Relaxed structures from a DFT study of interstitial H in amorphous InGaZnO4

They can include metastable forms and reference structures, such as a clean host or a free molecule. Learned potentials proposed many of the starting structures, and made any amorphous part.

A periodic cell (Ga24HIn24O96Zn24, charge +1), relaxed in r2SCAN:
169
Lattice="12.9591 0 0 0 12.9591 0 0 0 12.9591" pbc="T T T"
O 7.562 0.439 0.139
O 10.422 0.599 0.205
O 3.307 5.716 0.193
Zn 1.178 10.181 0.186
In 5.342 6.152 0.346
Zn 11.283 9.774 0.523
In 10.227 2.628 0.564
Zn 8.775 8.273 0.762
In 12.031 6.887 0.955
O 0.459 0.921 1.08
O 2.774 9.68 1.135
Zn 11.847 12.706 1.076
O 9.618 4.485 1.242
O 7.672 6.771 1.181
In 2.356 4.27 1.322
O 12.632 10.953 1.285
O 6.497 2.524 1.458
O 10.481 8.306 1.542
In 4.35 11.045 1.56
O 3.491 12.943 1.591
O 6.062 9.567 1.68
O 8.931 11.404 1.696
Ga 7.052 0.828 1.879
Zn 1.646 12.625 2.061
O 3.825 3.04 2.181
O 5.536 5.376 2.234
O 0.879 6.918 2.223
Ga 7.334 10.79 2.33
O 0.638 3.916 2.418
O 6.159 12.26 2.439
O 10.934 2.491 2.591
Ga 5.582 3.575 2.639
In 2.222 8.407 2.639
Ga 3.628 1.34 2.832
O 11.459 5.979 2.925
Ga 7.679 6.315 2.978
O 8.456 1 3.064
In 12.856 1.969 3.063
O 4.053 7.65 3.137
O 11.721 12.609 3.131
Ga 12.557 10.938 3.232
Zn 9.828 12.526 3.17
In 10.145 4.301 3.292
Ga 0.304 5.52 3.264
O 1.42 11.178 3.297
O 1.884 1.226 3.483
H 3.211 4.117 3.491
O 8.102 4.618 3.629
O 2.901 5.039 3.614
Zn 10.607 7.884 3.612
O 4.191 10.711 3.775
Ga 4.645 6.02 3.884
In 5.468 9.015 3.885
O 11.872 9.407 3.934
O 7.37 9.976 3.946
O 5.038 1.34 4.041
O 6.335 6.984 4.1
O 8.813 7.33 4.131
O 5.365 4.134 4.444
Zn 5.11 12.349 4.415
O 1.903 8.877 4.657
Ga 2.429 10.82 4.887
In 8.039 1.051 5.037
O 0.519 5.463 5.077
O 9.415 12.097 5.12
O 12.914 1.749 5.156
O 10.836 4.077 5.346
Zn 7.183 4.477 5.298
Ga 1.734 1.158 5.433
O 3.051 12.62 5.358
Ga 7.478 7.68 5.542
Zn 8.111 10.696 5.513
O 11.289 7.251 5.577
O 3.99 6.259 5.724
O 6.715 12.438 5.68
O 2.75 2.726 5.819
In 2.365 4.78 5.767
In 12.879 8.941 5.757
In 4.863 2.543 5.899
Ga 11.812 5.507 5.921
O 0.623 10.955 5.882
O 7.055 2.628 6.011
O 5.944 8.755 6.019
Zn 11.432 2.341 6.204
In 3.04 8.101 6.331
O 9.564 1.487 6.533
O 7.103 6.027 6.534
O 8.647 8.956 6.458
O 3.374 10.171 6.55
Ga 9.924 12.59 6.832
Ga 10.229 8.03 6.893
O 1.144 7.901 7.125
O 1.382 0.381 7.247
O 11.386 9.403 7.258
Ga 0.139 11.901 7.327
O 4.75 1.002 7.403
Ga 5.356 6.024 7.359
In 3.371 12.156 7.418
O 4.811 4.205 7.467
Ga 6.324 12.789 7.456
O 11.528 12.789 7.614
Zn 8.104 2.406 7.685
O 12.167 5.487 7.708
O 2.057 5.08 7.804
O 8.702 11.72 7.929
O 4.297 7.471 7.997
In 5.346 9.433 7.983
O 12.434 2.481 8.12
O 5.306 11.475 8.128
O 9.638 6.865 8.165
Zn 8.575 9.795 8.345
Zn 8.111 5.711 8.39
O 7.129 0.968 8.63
Zn 1.371 1.746 8.631
In 0.792 6.593 8.648
Ga 3.398 4.204 8.68
O 8.374 3.852 8.833
Ga 12.152 4.099 8.869
O 0.107 11.065 9.033
O 6.281 6.093 9.117
Zn 11.854 9.561 9.125
Zn 11.6 1.007 9.221
O 7.036 9.094 9.189
O 2.981 2.529 9.267
O 2.715 12.327 9.371
In 4.897 1.538 9.515
Zn 8.524 12.952 9.579
O 9.848 1.423 9.781
O 12.288 7.73 9.83
O 9.927 9.305 9.816
O 4.114 9.469 9.792
O 10.789 4.418 10.094
In 4.02 7.442 10.134
Ga 9.371 3.166 10.21
O 0.411 4.697 10.15
O 3.911 5.201 10.182
In 10.321 7.041 10.155
Ga 1.106 12.032 10.22
O 0.329 0.808 10.371
Zn 5.967 4.666 10.377
O 1.98 7.079 10.404
Zn 7.041 7.62 10.399
O 5.948 2.802 10.695
O 8.474 6.424 10.805
In 3.855 11.223 10.815
O 5.006 12.952 10.795
O 8.197 11.818 11.123
Ga 9.034 10.136 11.183
In 2.178 5.104 11.429
Zn 0.495 7.666 11.449
Ga 12.024 4.813 11.628
O 1.826 11.27 11.702
O 5.44 7.602 11.763
O 8.78 3.212 11.95
Zn 6.384 12.428 11.917
In 0.602 1.891 12.202
O 10.792 6.198 12.19
O 7.953 9.058 12.205
O 11.897 3.11 12.323
O 6.563 4.843 12.297
O 10.291 10.879 12.311
Zn 6.786 2.817 12.434
O 2.075 3.257 12.442
O 0.394 5.813 12.546
O 5.141 10.951 12.511
In 8.627 5.376 12.63
Zn 6.032 9.252 12.655
O 12.841 8.672 12.878
Ga 9.123 12.292 12.917

A periodic cell (Ga24HIn24O96Zn24, charge +1), relaxed in HSE06:
169
Lattice="12.9591 0 0 0 12.9591 0 0 0 12.9591" pbc="T T T"
O 7.54 0.442 0.144
O 10.405 0.603 0.229
O 3.306 5.683 0.171
Zn 1.187 10.17 0.181
In 5.329 6.125 0.322
Zn 11.305 9.781 0.512
In 10.245 2.629 0.553
Zn 8.785 8.266 0.759
In 12.048 6.899 0.941
O 0.453 0.935 1.086
Zn 11.842 12.717 1.103
O 9.613 4.462 1.232
O 7.701 6.758 1.189
O 2.762 9.688 1.172
In 2.367 4.237 1.287
O 12.648 10.958 1.285
O 6.488 2.53 1.468
O 10.502 8.304 1.525
In 4.335 11.045 1.569
O 3.482 12.939 1.608
O 6.038 9.587 1.69
O 8.894 11.416 1.7
Ga 7.053 0.838 1.885
Zn 1.637 12.637 2.084
O 3.818 3.039 2.178
O 5.507 5.388 2.215
O 0.875 6.947 2.224
Ga 7.302 10.808 2.336
O 0.671 3.932 2.404
O 6.144 12.282 2.442
O 10.971 2.513 2.571
Ga 5.567 3.594 2.624
In 2.231 8.405 2.66
Ga 3.628 1.342 2.837
O 11.476 5.971 2.899
Ga 7.705 6.341 2.986
O 8.441 1.003 3.086
In 12.88 2.006 3.065
O 11.692 12.579 3.131
Ga 0.323 5.532 3.247
O 4.053 7.667 3.171
Ga 12.553 10.931 3.229
Zn 9.802 12.508 3.184
In 10.164 4.302 3.273
O 1.403 11.2 3.327
O 1.888 1.242 3.486
H 3.213 4.133 3.471
O 8.145 4.658 3.638
O 2.913 5.049 3.622
Zn 10.622 7.885 3.605
O 4.188 10.715 3.781
Ga 4.649 6.03 3.885
In 5.462 9.026 3.902
O 11.881 9.407 3.951
O 7.342 10 3.951
O 5.015 1.343 4.058
O 6.341 6.988 4.091
O 8.811 7.378 4.127
O 5.373 4.137 4.428
Zn 5.114 12.352 4.416
O 1.899 8.88 4.663
Ga 2.42 10.819 4.897
In 8.033 1.046 5.051
O 12.924 1.75 5.143
O 0.531 5.449 5.056
O 9.405 12.087 5.134
O 10.858 4.073 5.323
Zn 7.185 4.474 5.279
Ga 1.741 1.165 5.437
O 3.038 12.619 5.374
Ga 7.475 7.683 5.542
Zn 8.127 10.673 5.515
O 11.29 7.234 5.575
O 3.987 6.272 5.727
O 6.712 12.46 5.69
O 2.757 2.737 5.817
In 2.376 4.787 5.758
In 12.881 8.946 5.767
In 4.862 2.548 5.897
Ga 11.831 5.497 5.905
O 0.631 10.94 5.918
O 7.049 2.627 6.006
O 5.953 8.757 6.023
Zn 11.438 2.336 6.193
In 3.038 8.104 6.336
O 9.557 1.478 6.524
O 7.103 6.029 6.525
O 8.655 8.939 6.47
O 3.366 10.162 6.548
Ga 9.922 12.587 6.836
Ga 10.235 8.004 6.892
O 1.148 7.886 7.114
O 1.382 0.387 7.252
O 11.389 9.371 7.263
Ga 0.141 11.912 7.335
O 4.74 1.016 7.418
Ga 5.363 6.029 7.36
In 3.365 12.144 7.415
O 4.806 4.217 7.456
Ga 6.296 12.806 7.453
O 11.533 12.803 7.592
Zn 8.092 2.396 7.686
O 12.178 5.476 7.693
O 2.058 5.083 7.79
O 8.742 11.702 7.947
O 4.311 7.476 7.999
In 5.358 9.429 7.989
O 12.434 2.487 8.129
O 5.296 11.465 8.086
O 9.641 6.865 8.184
Zn 8.119 5.692 8.367
Zn 8.588 9.779 8.357
O 7.135 0.951 8.623
Zn 1.369 1.748 8.635
In 0.789 6.588 8.633
Ga 3.396 4.21 8.665
O 8.396 3.84 8.827
Ga 12.154 4.105 8.867
O 0.08 11.084 9.044
O 6.299 6.077 9.111
Zn 11.846 9.559 9.126
Zn 11.603 1.005 9.214
O 7.035 9.086 9.187
O 2.983 2.539 9.26
O 2.707 12.298 9.359
In 4.872 1.533 9.529
Zn 8.531 12.939 9.575
O 9.854 1.414 9.79
O 12.278 7.716 9.816
O 9.923 9.303 9.849
O 4.131 9.466 9.797
O 10.8 4.401 10.096
O 0.411 4.708 10.144
In 4.006 7.449 10.127
Ga 9.383 3.156 10.208
O 3.901 5.208 10.167
In 10.314 7.053 10.169
Ga 1.106 12.027 10.221
O 0.338 0.802 10.388
Zn 5.953 4.656 10.376
O 1.979 7.075 10.383
Zn 7.033 7.604 10.393
O 5.924 2.792 10.696
In 3.846 11.212 10.812
O 5.004 12.927 10.767
O 8.487 6.452 10.851
O 8.195 11.822 11.137
Ga 9.028 10.142 11.207
In 2.173 5.102 11.411
Zn 0.479 7.642 11.429
Ga 12.029 4.813 11.623
O 1.833 11.252 11.688
O 5.42 7.591 11.766
O 8.787 3.211 11.942
Zn 6.369 12.412 11.919
In 0.595 1.885 12.206
O 10.812 6.195 12.185
O 7.942 9.079 12.229
O 11.908 3.112 12.321
O 6.568 4.838 12.294
O 10.276 10.887 12.334
Zn 6.796 2.809 12.427
O 2.062 3.251 12.413
O 0.401 5.812 12.537
O 5.114 10.948 12.516
In 8.627 5.364 12.638
Zn 6.018 9.249 12.665
O 12.848 8.67 12.856
Ga 9.108 12.301 12.928

A periodic cell (Ga24HIn24O96Zn24, charge -1), relaxed in r2SCAN:
169
Lattice="12.9591 0 0 0 12.9591 0 0 0 12.9591" pbc="T T T"
O 7.632 0.302 0.066
O 10.417 0.577 0.24
Zn 1.248 10.213 0.236
O 3.388 5.686 0.32
Zn 11.406 9.804 0.353
In 5.422 6.187 0.515
In 10.192 2.62 0.586
In 12.137 6.899 0.852
O 0.447 0.946 1.108
Zn 8.795 8.506 1.061
Zn 11.847 12.722 1.144
O 7.682 6.865 1.21
O 2.845 9.686 1.159
O 6.628 2.502 1.343
O 9.418 4.408 1.34
O 10.676 8.309 1.305
O 12.667 10.959 1.284
O 3.496 0.011 1.631
In 2.61 4.181 1.584
In 4.362 11.094 1.592
O 6.089 9.576 1.737
O 8.959 11.204 1.652
Ga 7.152 0.82 1.76
Zn 1.659 12.716 2.126
O 4.125 2.94 2.176
O 0.878 7.047 2.182
O 0.655 3.955 2.332
O 6.145 12.322 2.325
O 5.659 5.355 2.386
Ga 7.316 10.849 2.356
O 10.944 2.53 2.588
In 2.338 8.371 2.649
Ga 5.825 3.515 2.764
O 11.565 5.978 2.834
Ga 3.737 1.323 2.921
O 8.501 0.764 3.024
In 12.897 2.072 3.03
Ga 7.856 6.734 3.062
O 4.202 7.628 3.102
O 11.718 12.564 3.143
Ga 0.507 5.57 3.218
Ga 12.598 10.928 3.239
In 10.209 4.368 3.291
O 8.936 8.296 3.324
O 1.448 11.227 3.309
Zn 9.832 12.365 3.305
Zn 10.847 7.828 3.39
O 1.946 1.348 3.47
O 2.738 5.229 3.539
H 7.283 3.022 3.603
O 4.221 10.792 3.833
Ga 4.508 5.917 3.867
In 5.472 9.077 3.918
O 11.986 9.342 3.901
O 8.505 5.33 4.052
O 7.107 10.41 4.121
O 5.089 1.288 4.176
O 6.54 7.219 4.267
Zn 5.487 12.255 4.384
O 5.299 4.227 4.574
O 1.986 8.906 4.642
Zn 8.851 9.792 4.71
In 7.819 1.517 4.804
Ga 2.426 10.862 4.913
O 9.76 11.452 5.04
O 12.898 1.707 5.103
O 0.489 5.45 5.051
O 10.856 3.954 5.331
Zn 7.157 4.645 5.264
Ga 1.706 1.172 5.429
O 2.925 12.658 5.392
O 11.133 7.101 5.463
In 2.367 4.744 5.647
O 6.878 12.802 5.663
O 3.963 6.258 5.757
In 12.858 8.91 5.762
O 2.722 2.706 5.896
Ga 11.8 5.409 5.88
O 0.521 10.93 5.859
In 4.846 2.582 5.973
Ga 7.034 7.693 6.003
Zn 11.354 2.17 6.135
O 5.562 8.78 6.145
O 7.022 2.89 6.17
O 9.445 1.329 6.268
In 3.073 8.136 6.333
O 8.567 8.678 6.378
Ga 9.738 12.41 6.59
O 6.905 6.01 6.747
O 3.228 10.228 6.65
Ga 10.17 7.786 6.883
O 1.136 7.867 7.076
O 11.284 9.208 7.215
O 1.279 0.373 7.284
Ga 0.019 11.929 7.264
O 4.757 1.02 7.437
In 3.355 12.236 7.417
Ga 6.417 12.798 7.408
Ga 5.161 5.944 7.515
O 11.357 12.771 7.455
O 4.714 4.141 7.622
Zn 8.127 2.343 7.676
O 2.003 5.01 7.736
O 12.141 5.471 7.681
O 8.627 11.693 7.9
O 5.323 11.516 8.037
O 12.366 2.435 8.073
O 4.159 7.442 8.098
In 5.191 9.492 8.126
O 9.561 6.706 8.195
Zn 8.51 9.795 8.245
Zn 7.973 5.644 8.58
In 0.817 6.54 8.6
O 7.131 0.962 8.671
Zn 1.297 1.706 8.678
Ga 3.234 4.122 8.746
O 8.389 3.791 8.841
Ga 12.156 4.061 8.827
O 12.913 11.1 9.008
Zn 11.539 0.93 9.109
O 7.004 8.964 9.059
Zn 11.77 9.526 9.061
O 2.918 2.436 9.34
O 6.125 6.106 9.274
O 2.667 12.241 9.367
In 4.936 1.535 9.507
Zn 8.552 12.896 9.542
O 9.839 1.391 9.778
O 12.265 7.688 9.762
O 9.863 9.232 9.759
O 4.11 9.455 9.945
O 10.801 4.388 10.062
O 0.439 4.58 10.134
In 10.313 6.963 10.143
Ga 9.38 3.136 10.221
O 3.802 5.115 10.247
In 4.035 7.385 10.228
Ga 1.035 12.015 10.189
O 0.28 0.8 10.379
O 1.987 7.033 10.363
Zn 5.812 4.669 10.512
Zn 7.021 7.642 10.464
O 5.927 2.805 10.723
O 8.442 6.399 10.79
O 4.992 12.939 10.793
In 3.788 11.254 10.898
O 8.175 11.719 11.032
Ga 9.034 10.069 11.164
Zn 0.526 7.719 11.324
Ga 12.026 4.763 11.579
In 2.184 5.082 11.6
O 1.771 11.313 11.707
Zn 6.417 12.356 11.838
O 5.448 7.6 11.851
O 8.802 3.237 11.953
In 0.621 1.915 12.226
O 10.771 6.106 12.174
O 10.345 10.89 12.188
O 7.995 9.054 12.286
Zn 6.802 2.861 12.418
O 11.884 3.1 12.355
O 6.563 4.883 12.357
O 0.377 5.849 12.432
O 5.142 10.944 12.535
O 2.096 3.253 12.612
In 8.626 5.442 12.689
Zn 6.069 9.259 12.713
O 0.017 8.724 12.761
Ga 9.182 12.208 12.914

A periodic cell (Ga24HIn24O96Zn24, charge -1), relaxed in HSE06:
169
Lattice="12.9591 0 0 0 12.9591 0 0 0 12.9591" pbc="T T T"
O 7.614 0.295 0.076
Zn 1.257 10.197 0.225
O 10.405 0.585 0.263
O 3.396 5.669 0.297
Zn 11.425 9.806 0.352
In 5.423 6.165 0.487
In 10.217 2.628 0.577
In 12.159 6.901 0.853
O 0.448 0.956 1.115
Zn 8.816 8.485 1.069
O 7.695 6.847 1.214
O 2.832 9.696 1.196
Zn 11.848 12.732 1.16
O 6.613 2.503 1.343
O 9.449 4.409 1.318
O 10.702 8.303 1.302
O 12.686 10.963 1.28
In 2.625 4.183 1.564
In 4.356 11.09 1.595
O 3.491 12.958 1.649
O 6.062 9.592 1.741
O 8.934 11.229 1.67
Ga 7.146 0.828 1.766
Zn 1.652 12.717 2.148
O 4.113 2.936 2.17
O 0.891 7.059 2.189
O 0.685 3.963 2.317
O 6.136 12.333 2.336
O 5.615 5.358 2.364
Ga 7.293 10.856 2.358
O 10.979 2.555 2.57
In 2.338 8.383 2.676
Ga 5.808 3.524 2.752
O 11.59 5.973 2.823
Ga 3.73 1.325 2.92
O 8.486 0.784 3.036
In 12.921 2.105 3.028
Ga 7.877 6.744 3.062
O 4.187 7.642 3.142
O 11.693 12.533 3.137
Ga 0.54 5.571 3.212
Ga 12.591 10.918 3.227
In 10.226 4.377 3.271
O 8.96 8.291 3.317
O 1.429 11.237 3.339
Zn 9.807 12.36 3.309
Zn 10.873 7.825 3.391
O 1.947 1.35 3.475
O 2.727 5.229 3.533
H 7.259 3.018 3.606
O 4.216 10.787 3.837
Ga 4.487 5.919 3.86
In 5.467 9.081 3.928
O 12.005 9.339 3.922
O 8.509 5.314 4.02
O 7.104 10.393 4.114
O 5.063 1.295 4.189
O 6.558 7.236 4.252
Zn 5.465 12.263 4.381
O 5.284 4.239 4.562
O 1.985 8.91 4.658
Zn 8.842 9.786 4.717
In 7.801 1.502 4.814
Ga 2.421 10.858 4.925
O 0.496 5.431 5.041
O 9.739 11.454 5.044
O 12.906 1.708 5.087
Zn 7.15 4.635 5.231
O 10.867 3.952 5.309
Ga 1.71 1.18 5.433
O 2.915 12.653 5.412
O 11.129 7.079 5.466
In 2.369 4.755 5.652
O 6.851 12.803 5.67
O 3.945 6.267 5.757
In 12.869 8.927 5.782
O 2.722 2.723 5.883
Ga 11.811 5.398 5.869
O 0.541 10.922 5.907
In 4.836 2.595 5.967
Ga 7.04 7.69 5.99
Zn 11.35 2.159 6.111
O 5.573 8.773 6.149
O 7.005 2.88 6.16
O 9.431 1.319 6.256
In 3.072 8.134 6.345
O 8.576 8.655 6.377
Ga 9.744 12.406 6.592
O 6.906 6.005 6.721
O 3.235 10.216 6.654
Ga 10.178 7.767 6.882
O 1.139 7.859 7.075
O 11.292 9.183 7.22
O 1.286 0.388 7.291
Ga 0.024 11.951 7.277
In 3.337 12.222 7.421
Ga 6.351 12.84 7.399
O 11.373 12.806 7.424
O 4.733 1.042 7.454
Ga 5.179 5.947 7.516
O 4.703 4.156 7.608
Zn 8.11 2.329 7.671
O 2.001 5.018 7.735
O 12.145 5.461 7.67
O 8.703 11.664 7.925
O 5.302 11.518 8.008
O 12.376 2.442 8.093
O 4.185 7.441 8.104
In 5.204 9.499 8.117
O 9.568 6.715 8.214
Zn 8.522 9.779 8.257
Zn 7.998 5.61 8.534
In 0.805 6.539 8.592
O 7.131 0.941 8.66
Zn 1.295 1.712 8.694
Ga 3.236 4.14 8.739
O 8.421 3.77 8.829
Ga 12.156 4.068 8.831
O 12.887 11.132 9.022
Zn 11.537 0.937 9.103
O 6.998 8.97 9.059
Zn 11.762 9.534 9.062
O 6.168 6.069 9.25
O 2.921 2.458 9.34
O 2.658 12.233 9.364
In 4.902 1.533 9.529
Zn 8.555 12.872 9.528
O 9.842 1.371 9.791
O 12.255 7.684 9.751
O 9.864 9.231 9.798
O 4.115 9.465 9.927
O 10.809 4.363 10.069
O 0.435 4.607 10.129
Ga 9.393 3.117 10.221
O 3.8 5.139 10.237
In 10.304 6.989 10.159
In 4.006 7.411 10.223
Ga 1.033 12.019 10.197
O 1.98 7.037 10.349
O 0.299 0.804 10.406
Zn 7.004 7.604 10.425
Zn 5.802 4.662 10.51
O 5.907 2.796 10.724
O 8.457 6.43 10.831
O 4.987 12.922 10.78
In 3.784 11.247 10.889
O 8.173 11.718 11.043
Ga 9.029 10.075 11.194
Zn 0.5 7.692 11.313
Ga 12.029 4.768 11.575
In 2.184 5.084 11.589
O 1.781 11.291 11.691
O 5.433 7.591 11.835
Zn 6.409 12.336 11.838
O 8.813 3.232 11.949
In 0.625 1.921 12.242
O 10.793 6.115 12.161
O 10.333 10.898 12.218
O 6.576 4.882 12.345
O 7.997 9.085 12.332
Zn 6.817 2.859 12.411
O 11.901 3.107 12.355
O 0.388 5.848 12.434
O 5.12 10.933 12.532
O 2.093 3.26 12.594
In 8.636 5.437 12.689
O 0.023 8.718 12.749
Zn 6.068 9.252 12.715
Ga 9.172 12.219 12.932

A periodic cell (Ga24HIn24O96Zn24, charge +1), relaxed in r2SCAN:
169
Lattice="12.9591 0 0 0 12.9591 0 0 0 12.9591" pbc="T T T"
O 7.567 0.427 0.157
Zn 1.148 10.157 0.158
O 10.422 0.628 0.259
O 3.192 5.772 0.343
In 5.273 6.168 0.369
In 10.261 2.678 0.601
Zn 11.264 9.765 0.573
Zn 8.715 8.296 0.808
In 11.891 6.814 0.943
O 0.471 0.909 1.111
O 2.805 9.725 1.055
Zn 11.851 12.71 1.099
O 9.812 4.644 1.228
O 7.644 6.763 1.208
O 12.64 10.951 1.305
H 1.701 6.685 1.363
O 6.674 2.584 1.524
In 2.543 4.124 1.525
In 4.408 11.048 1.538
O 10.432 8.291 1.576
O 3.485 12.887 1.635
O 6.112 9.577 1.667
O 8.97 11.399 1.717
Ga 7.1 0.839 1.9
O 4.014 2.829 2.044
O 1.1 7.015 2.071
Zn 1.645 12.585 2.09
O 5.434 5.345 2.231
Ga 7.365 10.805 2.342
O 0.63 3.915 2.361
O 6.181 12.27 2.445
O 10.94 2.527 2.616
Ga 5.608 3.557 2.668
In 2.296 8.713 2.734
Ga 3.667 1.262 2.894
O 11.704 6.059 2.948
Ga 7.691 6.327 3.008
O 8.488 0.958 3.105
In 12.878 2 3.064
O 4.059 7.721 3.075
Zn 9.86 12.505 3.215
O 11.756 12.597 3.167
In 10.256 4.394 3.297
Ga 0.622 5.528 3.27
Ga 12.566 10.924 3.253
O 1.461 11.054 3.294
O 1.9 1.2 3.499
O 2.725 5.177 3.517
O 8.172 4.635 3.621
Zn 10.629 7.885 3.645
Ga 4.495 6.024 3.803
O 4.193 10.671 3.781
In 5.506 8.992 3.889
O 11.908 9.381 3.942
O 7.379 9.995 3.959
O 5.06 1.269 4.115
O 6.312 6.95 4.097
O 8.821 7.343 4.152
Zn 5.152 12.283 4.439
O 5.346 4.106 4.452
O 1.877 8.846 4.737
Ga 2.415 10.816 4.976
In 8.045 1.043 5.067
O 0.572 5.538 5.104
O 12.922 1.762 5.157
O 9.442 12.078 5.158
O 10.886 4.105 5.34
Zn 7.171 4.476 5.258
O 3.037 12.596 5.385
Ga 1.73 1.15 5.454
Zn 8.125 10.684 5.54
O 11.287 7.26 5.603
Ga 7.458 7.654 5.562
In 2.427 4.729 5.664
O 3.994 6.255 5.694
O 6.741 12.411 5.719
In 12.857 8.94 5.81
In 4.875 2.527 5.921
O 2.76 2.684 5.868
Ga 11.871 5.527 5.922
O 0.594 10.97 5.884
O 7.071 2.634 6.022
O 5.939 8.74 6.027
Zn 11.437 2.351 6.205
In 3.011 8.056 6.382
O 7.1 6.003 6.543
O 8.626 8.945 6.48
O 9.577 1.49 6.555
O 3.359 10.153 6.594
Ga 10.207 8.023 6.912
Ga 9.929 12.589 6.867
O 1.126 7.962 7.219
O 1.379 0.379 7.266
O 11.348 9.416 7.275
Ga 0.135 11.91 7.349
O 4.766 0.99 7.433
Ga 5.347 5.998 7.351
In 3.386 12.163 7.448
O 4.803 4.189 7.492
Ga 6.343 12.775 7.495
Zn 8.106 2.417 7.701
O 2.08 5.103 7.746
O 12.171 5.489 7.722
O 11.527 12.793 7.659
O 4.29 7.443 8.006
In 5.332 9.416 7.986
O 8.699 11.725 7.961
O 12.438 2.477 8.128
O 5.313 11.459 8.145
O 9.614 6.853 8.174
Zn 8.091 5.691 8.415
Zn 8.561 9.799 8.369
Zn 1.376 1.749 8.646
O 7.14 0.975 8.654
Ga 3.366 4.222 8.69
In 0.808 6.565 8.674
O 8.357 3.839 8.881
Ga 12.158 4.095 8.875
O 0.115 11.061 9.044
O 6.256 6.072 9.127
Zn 11.867 9.551 9.131
O 7.019 9.08 9.194
Zn 11.605 1.025 9.259
O 2.98 2.539 9.285
O 2.715 12.338 9.39
In 4.9 1.558 9.539
Zn 8.538 0.004 9.605
O 9.855 1.428 9.841
O 12.273 7.723 9.831
O 9.923 9.31 9.831
O 4.098 9.457 9.794
O 10.791 4.402 10.096
In 3.987 7.431 10.145
O 0.423 4.687 10.169
O 3.871 5.192 10.231
In 10.289 7.061 10.154
Ga 1.102 12.043 10.233
Ga 9.366 3.169 10.256
O 0.34 0.822 10.404
Zn 5.94 4.664 10.408
Zn 7.012 7.601 10.392
O 1.956 7.067 10.463
O 5.955 2.801 10.745
O 8.443 6.411 10.807
In 3.855 11.216 10.819
O 5.013 12.948 10.791
O 8.219 11.823 11.143
Ga 9.055 10.143 11.21
In 2.157 5.102 11.541
Zn 0.435 7.663 11.464
Ga 12.009 4.809 11.615
O 1.818 11.255 11.7
O 5.41 7.597 11.778
Zn 6.4 12.438 11.907
O 8.792 3.251 12.014
O 10.762 6.212 12.134
In 0.639 1.913 12.246
O 7.963 9.055 12.209
O 11.911 3.107 12.319
O 6.526 4.862 12.337
O 10.31 10.888 12.339
Zn 6.779 2.84 12.488
O 2.114 3.264 12.544
O 5.17 10.949 12.489
O 0.335 5.835 12.572
Zn 6.043 9.248 12.637
In 8.602 5.4 12.656
O 12.794 8.64 12.926
Ga 9.143 12.307 12.939
